Relaxed structures from a DFT study of Ru(C6H6)(chd) adsorbed on Ru(10-15) precovered with 11.8 H per nm²

They can include metastable forms and reference structures, such as a clean host or a free molecule. Learned potentials proposed many of the starting structures, and made any amorphous part.

A slab (C12H34Ru101), relaxed in rev-vdW-DF2 with the first 50 atoms held:
147
Lattice="14.2115 0 0 -6.4626 11.9131 0 0 0 27.5" pbc="T T F"
Ru 7.378 0.919 6
Ru 6.086 3.301 6
Ru 4.793 5.684 6
Ru 3.501 8.067 6
Ru 2.208 10.449 6
Ru 0.273 0.148 6.134
Ru -1.02 2.53 6.134
Ru -2.312 4.913 6.134
Ru -3.605 7.296 6.134
Ru -4.897 9.678 6.134
Ru 4.793 1.058 6.803
Ru 3.501 3.441 6.803
Ru 2.208 5.824 6.803
Ru 0.916 8.206 6.803
Ru -0.377 10.589 6.803
Ru 11.899 0.287 6.937
Ru 10.607 2.67 6.937
Ru 9.314 5.053 6.937
Ru 8.022 7.435 6.937
Ru 6.729 9.818 6.937
Ru 2.208 1.198 7.607
Ru 0.916 3.581 7.607
Ru -0.377 5.963 7.607
Ru -1.669 8.346 7.607
Ru -2.962 10.729 7.607
Ru 9.314 0.427 7.741
Ru 8.022 2.81 7.741
Ru 6.729 5.192 7.741
Ru 5.437 7.575 7.741
Ru 4.144 9.957 7.741
Ru -0.377 1.338 8.41
Ru -1.669 3.72 8.41
Ru -2.962 6.103 8.41
Ru -4.254 8.485 8.41
Ru -5.547 10.868 8.41
Ru 6.729 0.567 8.544
Ru 5.437 2.949 8.544
Ru 4.144 5.332 8.544
Ru 2.852 7.714 8.544
Ru 1.559 10.097 8.544
Ru 11.25 1.477 9.214
Ru 9.957 3.86 9.214
Ru 8.665 6.242 9.214
Ru 7.372 8.625 9.214
Ru 6.08 11.008 9.214
Ru 4.144 0.706 9.348
Ru 2.852 3.089 9.348
Ru 1.559 5.471 9.348
Ru 0.267 7.854 9.348
Ru -1.026 10.237 9.348
Ru 8.684 1.63 10.037
Ru 7.384 4.002 10.013
Ru 6.078 6.382 10.017
Ru 4.784 8.771 10.022
Ru 3.492 11.146 10.004
Ru 1.559 0.843 10.119
Ru 0.259 3.221 10.117
Ru -1.03 5.604 10.118
Ru -2.323 7.99 10.111
Ru -3.612 10.376 10.114
Ru 6.073 1.749 10.771
Ru 4.777 4.139 10.793
Ru 3.485 6.514 10.788
Ru 2.184 8.901 10.775
Ru 0.904 11.281 10.77
Ru 13.163 0.979 10.921
Ru 10.569 5.747 10.919
Ru 9.292 8.121 10.937
Ru 7.998 10.51 10.938
Ru 11.879 3.353 10.951
Ru 3.489 1.885 11.619
Ru 2.178 4.256 11.583
Ru 0.887 6.644 11.601
Ru -0.404 9.043 11.6
Ru -1.67 11.429 11.625
Ru 7.993 5.901 11.713
Ru 6.688 8.281 11.744
Ru 5.392 10.635 11.74
Ru 10.576 1.084 11.768
Ru 9.255 3.495 11.818
Ru 0.862 2.004 12.409
Ru -0.403 4.384 12.394
Ru -1.718 6.788 12.392
Ru -3.008 9.164 12.374
Ru -4.273 11.54 12.367
Ru 8.012 1.217 12.502
Ru 6.689 3.62 12.485
Ru 4.072 8.429 12.493
Ru 2.8 10.77 12.489
Ru 5.388 5.988 12.56
H 2.508 2.78 13.031
H -0.178 7.718 13.003
Ru 11.283 4.595 13.119
H 1.174 5.388 13.057
Ru 9.965 7.004 13.121
H -2.646 10.861 13.114
Ru 7.406 11.693 13.13
Ru 12.502 2.154 13.193
H 7.011 5.505 13.238
H 5.711 7.69 13.166
Ru 8.746 9.367 13.16
Ru 5.456 1.403 13.286
Ru 4.147 3.757 13.311
Ru 2.862 6.154 13.344
Ru 1.563 8.559 13.28
Ru 0.281 10.952 13.277
H 7.172 8.663 13.422
H 1.222 0.673 13.649
H -0.066 3.048 13.66
H -1.35 5.434 13.66
H -2.634 7.807 13.681
C 8.595 3.293 14.069
H 4.463 6.165 14.116
Ru 4.728 11.637 14.238
H 12.704 0.671 14.274
H 7.523 3.568 14.321
H 9.001 8.007 14.303
H 8.086 10.507 14.339
H 3.039 4.733 14.394
H 0.747 9.668 14.439
H 6.106 0.225 14.487
C 8.878 1.913 14.458
H 4.885 2.603 14.499
C 9.51 4.359 14.509
H 2.222 7.379 14.492
H 9.037 5.322 14.751
H 4.241 8.761 14.822
H 8.053 1.401 14.977
C 10.209 1.57 14.998
C 11.23 2.651 15.034
C 10.755 4.022 15.109
C 4.388 9.732 15.313
H 6.579 9.691 15.324
H 2.319 10.323 15.334
C 5.68 10.225 15.623
H 12.065 2.45 15.72
C 3.314 10.58 15.703
H 11.242 4.728 15.788
H 10.069 1.179 16.008
C 5.694 11.486 16.293
H 13.135 0.057 16.386
C 3.338 11.187 17.089
H 9.021 0.047 17.182
C 4.732 11.74 17.429
H 11.156 0.904 17.663
H 3.044 10.393 17.799
H 5.138 11.26 18.338

A slab (C12H34Ru101), relaxed in rev-vdW-DF2 with the first 50 atoms held:
147
Lattice="14.2115 0 0 -6.4626 11.9131 0 0 0 27.5" pbc="T T F"
Ru 7.378 0.919 6
Ru 6.086 3.301 6
Ru 4.793 5.684 6
Ru 3.501 8.067 6
Ru 2.208 10.449 6
Ru 0.273 0.148 6.134
Ru -1.02 2.53 6.134
Ru -2.312 4.913 6.134
Ru -3.605 7.296 6.134
Ru -4.897 9.678 6.134
Ru 4.793 1.058 6.803
Ru 3.501 3.441 6.803
Ru 2.208 5.824 6.803
Ru 0.916 8.206 6.803
Ru -0.377 10.589 6.803
Ru 11.899 0.287 6.937
Ru 10.607 2.67 6.937
Ru 9.314 5.053 6.937
Ru 8.022 7.435 6.937
Ru 6.729 9.818 6.937
Ru 2.208 1.198 7.607
Ru 0.916 3.581 7.607
Ru -0.377 5.963 7.607
Ru -1.669 8.346 7.607
Ru -2.962 10.729 7.607
Ru 9.314 0.427 7.741
Ru 8.022 2.81 7.741
Ru 6.729 5.192 7.741
Ru 5.437 7.575 7.741
Ru 4.144 9.957 7.741
Ru -0.377 1.338 8.41
Ru -1.669 3.72 8.41
Ru -2.962 6.103 8.41
Ru -4.254 8.485 8.41
Ru -5.547 10.868 8.41
Ru 6.729 0.567 8.544
Ru 5.437 2.949 8.544
Ru 4.144 5.332 8.544
Ru 2.852 7.714 8.544
Ru 1.559 10.097 8.544
Ru 11.25 1.477 9.214
Ru 9.957 3.86 9.214
Ru 8.665 6.242 9.214
Ru 7.372 8.625 9.214
Ru 6.08 11.008 9.214
Ru 4.144 0.706 9.348
Ru 2.852 3.089 9.348
Ru 1.559 5.471 9.348
Ru 0.267 7.854 9.348
Ru -1.026 10.237 9.348
Ru 8.68 1.642 10.022
Ru 7.401 3.996 10.013
Ru 6.08 6.379 10.024
Ru 4.787 8.766 10.018
Ru 3.496 11.141 10.002
Ru 1.554 0.838 10.113
Ru 0.258 3.221 10.118
Ru -1.027 5.605 10.118
Ru -2.321 7.995 10.111
Ru -3.61 10.379 10.116
Ru 6.068 1.756 10.779
Ru 4.777 4.132 10.788
Ru 3.479 6.515 10.786
Ru 2.184 8.905 10.768
Ru 0.898 11.277 10.776
Ru 13.153 0.993 10.932
Ru 10.577 5.741 10.938
Ru 9.293 8.115 10.94
Ru 7.999 10.516 10.946
Ru 11.878 3.354 10.971
Ru 3.458 1.867 11.593
Ru 2.169 4.261 11.593
Ru 0.89 6.65 11.598
Ru -0.399 9.052 11.601
Ru -1.673 11.427 11.633
Ru 10.572 1.073 11.717
Ru 7.992 5.892 11.723
Ru 6.692 8.277 11.742
Ru 5.396 10.624 11.741
Ru 9.261 3.478 11.981
Ru 0.882 1.992 12.389
Ru -0.382 4.414 12.375
Ru -1.691 6.827 12.374
Ru -3.004 9.176 12.365
Ru -4.273 11.549 12.367
Ru 7.971 1.209 12.482
Ru 6.63 3.633 12.489
Ru 4.064 8.416 12.488
Ru 2.803 10.77 12.479
Ru 5.38 6.006 12.553
H 2.371 3.02 13.043
H -0.166 7.766 13.021
H 1.177 5.399 13.078
Ru 9.977 7.02 13.136
H -2.636 10.879 13.118
Ru 7.392 11.698 13.128
Ru 12.426 2.117 13.222
Ru 11.339 4.654 13.153
H 6.997 5.563 13.238
H 5.712 7.711 13.17
Ru 8.749 9.382 13.153
Ru 5.438 1.398 13.296
Ru 4.107 3.724 13.334
Ru 2.868 6.152 13.348
Ru 1.582 8.576 13.284
Ru 0.296 10.956 13.29
H 7.177 8.68 13.419
H -0.139 2.963 13.603
H 1.217 0.71 13.653
H -1.298 5.466 13.655
H -2.636 7.824 13.683
C 9.318 2.441 13.989
H 5.752 3.184 14.062
H 4.43 6.335 14.108
Ru 4.857 11.696 14.111
H 4.064 2.146 14.206
C 8.897 3.802 14.179
H 8.501 1.698 14.298
H 9.016 8.038 14.306
H 8.19 10.544 14.334
H 7.829 3.966 14.403
H 6.133 0.234 14.493
C 10.655 2 14.488
H 3.124 4.768 14.454
H 2.222 7.384 14.489
H 0.903 9.736 14.471
C 9.809 4.796 14.737
H 4.181 8.913 14.967
C 11.486 3.005 15.138
H 9.37 5.741 15.095
H 10.49 1.087 15.16
H 6.623 9.632 15.23
C 11.057 4.368 15.29
C 4.457 9.887 15.383
H 2.458 10.686 15.449
C 5.809 10.282 15.545
C 3.495 10.871 15.738
H 12.309 2.674 15.778
H -2.591 5.033 15.948
H 13.509 0.053 16.05
C 6.015 11.596 16.056
H 9.476 0.626 17.021
C 3.685 11.666 17.018
C 11.618 0.175 17.205
H 11.704 1.267 17.309
H 3.348 11.031 17.857
H 5.565 11.669 18.142

A slab (C12H34Ru101), relaxed in rev-vdW-DF2 with the first 50 atoms held:
147
Lattice="14.2115 0 0 -6.4626 11.9131 0 0 0 27.5" pbc="T T F"
Ru 7.378 0.919 6
Ru 6.086 3.301 6
Ru 4.793 5.684 6
Ru 3.501 8.067 6
Ru 2.208 10.449 6
Ru 0.273 0.148 6.134
Ru -1.02 2.53 6.134
Ru -2.312 4.913 6.134
Ru -3.605 7.296 6.134
Ru -4.897 9.678 6.134
Ru 4.793 1.058 6.803
Ru 3.501 3.441 6.803
Ru 2.208 5.824 6.803
Ru 0.916 8.206 6.803
Ru -0.377 10.589 6.803
Ru 11.899 0.287 6.937
Ru 10.607 2.67 6.937
Ru 9.314 5.053 6.937
Ru 8.022 7.435 6.937
Ru 6.729 9.818 6.937
Ru 2.208 1.198 7.607
Ru 0.916 3.581 7.607
Ru -0.377 5.963 7.607
Ru -1.669 8.346 7.607
Ru -2.962 10.729 7.607
Ru 9.314 0.427 7.741
Ru 8.022 2.81 7.741
Ru 6.729 5.192 7.741
Ru 5.437 7.575 7.741
Ru 4.144 9.957 7.741
Ru -0.377 1.338 8.41
Ru -1.669 3.72 8.41
Ru -2.962 6.103 8.41
Ru -4.254 8.485 8.41
Ru -5.547 10.868 8.41
Ru 6.729 0.567 8.544
Ru 5.437 2.949 8.544
Ru 4.144 5.332 8.544
Ru 2.852 7.714 8.544
Ru 1.559 10.097 8.544
Ru 11.25 1.477 9.214
Ru 9.957 3.86 9.214
Ru 8.665 6.242 9.214
Ru 7.372 8.625 9.214
Ru 6.08 11.008 9.214
Ru 4.144 0.706 9.348
Ru 2.852 3.089 9.348
Ru 1.559 5.471 9.348
Ru 0.267 7.854 9.348
Ru -1.026 10.237 9.348
Ru 8.666 1.618 10.019
Ru 7.37 4.002 10.02
Ru 6.08 6.38 10.02
Ru 4.789 8.766 10.018
Ru 3.496 11.148 10.021
Ru 1.564 0.846 10.119
Ru 0.271 3.23 10.119
Ru -1.023 5.616 10.117
Ru -2.319 7.992 10.111
Ru -3.604 10.374 10.117
Ru 6.067 1.75 10.764
Ru 4.772 4.132 10.765
Ru 3.482 6.515 10.764
Ru 2.188 8.897 10.767
Ru 0.895 11.28 10.769
Ru 11.879 3.36 10.948
Ru 10.58 5.738 10.939
Ru 9.285 8.125 10.941
Ru 8 10.511 10.949
Ru 13.171 0.979 10.95
Ru 3.484 1.894 11.619
Ru 2.195 4.274 11.621
Ru 0.907 6.654 11.62
Ru -0.378 9.048 11.637
Ru -1.683 11.43 11.621
Ru 10.583 1.118 11.732
Ru 9.284 3.5 11.732
Ru 8.004 5.883 11.72
Ru 6.704 8.258 11.729
Ru 5.415 10.645 11.733
Ru 0.887 2.025 12.377
Ru -0.397 4.412 12.377
Ru -1.727 6.772 12.375
Ru -3.019 9.159 12.375
Ru -4.273 11.56 12.376
Ru 7.961 1.234 12.51
Ru 6.664 3.615 12.512
Ru 5.366 5.994 12.512
Ru 4.082 8.386 12.51
Ru 2.797 10.77 12.51
Ru 12.567 2.193 13.149
Ru 11.272 4.589 13.145
Ru 9.99 6.961 13.148
H -1.373 8.504 13.097
Ru 8.702 9.333 13.147
H 9.592 0.581 13.244
H 8.289 2.96 13.248
H 7.005 5.335 13.215
H 5.705 7.733 13.226
H 4.422 10.106 13.247
Ru 7.398 11.724 13.15
Ru 5.441 1.41 13.286
Ru 4.146 3.782 13.287
Ru 2.851 6.179 13.287
Ru 1.592 8.556 13.293
Ru 0.285 10.963 13.293
H 1.279 0.684 13.644
H -0.022 3.08 13.644
H -1.343 5.459 13.669
H -3.91 10.192 13.67
H 12.641 0.688 14.161
H 11.364 3.084 14.166
H 10.122 5.491 14.21
H 8.853 7.885 14.218
H 7.495 10.226 14.171
H 3.319 4.887 14.44
H 6.036 0.21 14.485
H 4.682 2.527 14.472
H 2.137 7.318 14.489
H 0.956 9.767 14.47
H 8.102 5.822 15.546
H 6.766 7.931 15.564
C 7.072 5.806 15.906
C 6.31 7.003 15.916
C 6.511 4.609 16.429
C 4.968 7.007 16.391
H 4.388 7.93 16.396
H 7.105 3.693 16.453
C 5.171 4.601 16.904
C 4.417 5.805 16.91
H 4.741 3.687 17.312
H 3.407 5.808 17.322
Ru 6.333 6.197 17.984
H 8.335 8.202 18.322
H 8.983 5.86 18.992
C 7.646 7.637 18.957
C 8.03 6.301 19.292
H 6.367 9.31 19.363
C 7.006 5.512 19.903
C 6.813 8.468 19.914
H 7.149 4.446 20.091
C 5.756 6.182 20.088
H 4.904 5.56 20.382
H 4.72 8.039 20.376
C 5.714 7.616 20.582
H 7.476 8.919 20.677
H 5.829 7.625 21.683
